Relaxed structures from a DFT study of a free-standing (-101) film of 8 cation layers cut from monoclinic (P21/c) ZrO2; with 3 × (O replaced by 2 F) on each face per 35 Å² cell

They can include metastable forms, forms that only their symmetry keeps from distorting, and reference structures, such as a clean host or a free molecule. Many lattices were held, and may come from another functional. Learned potentials proposed many of the starting structures, and made any amorphous part.

A film (12 F, 26 O and 16 Zr atoms), relaxed in r2SCAN+rVV10:
54
Lattice="5.2336 0 0 0 6.7597 0 0 0 32.9" pbc="T T F"
F 0.725 2.455 7.017
F 3.468 2.863 8.211
F 1.886 4.89 8.595
Zr 1.613 2.761 8.652
O 1.652 0.918 9.52
F 4.2 0.87 9.549
F 4.64 5.172 9.559
Zr 2.839 6.096 9.952
O 0.578 3.038 10.421
F 3.024 4.058 10.944
Zr 0.259 1.107 11.236
O 1.274 5.902 11.395
Zr 5.004 4.366 11.718
O 3.946 6.373 11.732
O 4.443 2.395 12.459
O 1.799 1.33 12.551
O 1.297 4.143 13.319
Zr 2.389 6.114 13.277
O 3.853 4.596 13.622
Zr 2.82 2.639 13.728
O 3.393 0.672 14.474
O 0.771 6.346 14.514
Zr 0.185 4.373 15.194
O 1.246 2.403 15.319
O 3.952 2.867 15.594
Zr 5.004 0.893 15.742
O 4.412 5.674 16.435
O 1.795 4.608 16.465
Zr 2.388 2.629 17.158
O 1.335 0.655 17.305
O 3.863 1.119 17.582
Zr 2.801 5.91 17.706
O 0.776 2.85 18.424
O 3.389 3.936 18.385
Zr 0.204 0.883 19.171
O 1.236 5.686 19.277
Zr 5.007 4.168 19.622
O 3.914 6.139 19.58
O 1.828 1.127 20.441
O 4.418 2.193 20.35
O 1.331 3.909 21.167
Zr 2.388 5.916 21.181
O 3.891 4.379 21.505
Zr 2.876 2.416 21.663
F 0.407 6.222 21.951
O 3.195 0.484 22.478
Zr 0.222 4.185 22.946
F 1.583 2.652 23.349
F 2.023 5.11 23.341
O 4.268 2.605 23.381
Zr 4.229 0.762 24.248
F 4.505 5.392 24.305
F 0.85 0.66 24.689
F 3.339 1.066 25.883

A film (12 F, 26 O and 16 Zr atoms), relaxed in r2SCAN+rVV10:
54
Lattice="5.2336 0 0 0 6.7597 0 0 0 32.7" pbc="T T F"
F 1.167 2.508 7.013
F 3.783 3.159 7.93
F 1.879 4.898 8.405
Zr 2.051 2.76 8.644
O 1.471 0.865 9.297
F 4.652 5.478 9.318
F 3.861 1.224 9.504
Zr 2.769 6.14 9.733
O 0.669 3.086 10.248
F 3.088 4.024 10.532
Zr 0.226 1.124 10.999
O 1.278 5.892 11.207
Zr 5.01 4.378 11.495
O 3.917 6.369 11.518
O 4.388 2.427 12.206
O 1.748 1.338 12.342
O 1.28 4.143 13.11
Zr 2.374 6.122 13.071
O 3.831 4.6 13.404
Zr 2.801 2.643 13.516
O 3.389 0.688 14.248
O 0.762 6.347 14.32
Zr 0.163 4.378 14.983
O 1.223 2.406 15.114
O 3.928 2.874 15.386
Zr 4.984 0.897 15.537
O 4.377 5.679 16.217
O 1.761 4.608 16.271
Zr 2.364 2.632 16.952
O 1.313 0.656 17.101
O 3.842 1.121 17.376
Zr 2.779 5.91 17.503
O 0.759 2.849 18.228
O 3.373 3.938 18.176
Zr 0.184 0.883 18.968
O 1.214 5.685 19.075
Zr 4.984 4.168 19.421
O 3.892 6.14 19.377
O 4.395 2.192 20.147
O 1.805 1.126 20.241
O 1.31 3.907 20.965
Zr 2.367 5.915 20.979
O 3.87 4.378 21.302
Zr 2.856 2.414 21.462
F 0.387 6.221 21.749
O 3.174 0.483 22.278
Zr 0.203 4.183 22.744
F 1.564 2.651 23.15
F 2.002 5.11 23.138
O 4.25 2.603 23.179
Zr 4.208 0.761 24.049
F 4.479 5.392 24.095
F 0.828 0.656 24.495
F 3.324 1.065 25.687

A film (12 F, 26 O and 16 Zr atoms), relaxed in r2SCAN+rVV10:
54
Lattice="5.2336 0 0 0 6.7597 0 0 0 32.4" pbc="T T F"
F 2.74 2.005 6.998
F 5.193 2.883 7.174
Zr 1.468 2.656 8.259
F 2.142 4.675 8.268
O 1.445 0.802 9.165
F 4.67 5.308 9.221
F 3.953 1.092 9.37
Zr 2.806 6.099 9.639
O 0.62 3.025 10.146
F 3.083 4.062 10.61
Zr 0.236 1.082 10.942
O 1.288 5.873 11.103
Zr 5.018 4.346 11.422
O 3.94 6.355 11.416
O 1.791 1.311 12.244
O 4.438 2.388 12.167
O 1.302 4.124 13.027
Zr 2.394 6.096 12.979
O 3.856 4.586 13.325
Zr 2.819 2.622 13.428
O 3.399 0.659 14.167
O 0.777 6.328 14.22
Zr 0.183 4.355 14.897
O 1.245 2.384 15.025
O 3.949 2.851 15.296
Zr 5.003 0.875 15.446
O 4.4 5.659 16.129
O 1.78 4.589 16.184
Zr 2.389 2.61 16.862
O 1.333 0.633 17.012
O 3.862 1.101 17.285
Zr 2.801 5.889 17.417
O 0.792 2.82 18.15
O 3.401 3.92 18.079
Zr 0.205 0.865 18.882
O 1.236 5.668 18.996
Zr 5.014 4.145 19.329
O 3.919 6.125 19.29
O 4.39 2.17 20.058
O 1.795 1.083 20.192
O 1.324 3.899 20.881
Zr 2.414 5.891 20.905
O 3.916 4.375 21.192
Zr 2.866 2.385 21.399
F 0.49 6.243 21.859
O 3.305 0.424 22.153
Zr 0.177 4.13 22.665
F 1.276 2.297 22.9
O 4.114 2.642 23.104
F 2.056 4.801 23.082
Zr 4.676 0.748 23.762
F 4.513 5.37 23.991
F 1.184 0.353 24.453
F 3.805 0.999 25.402
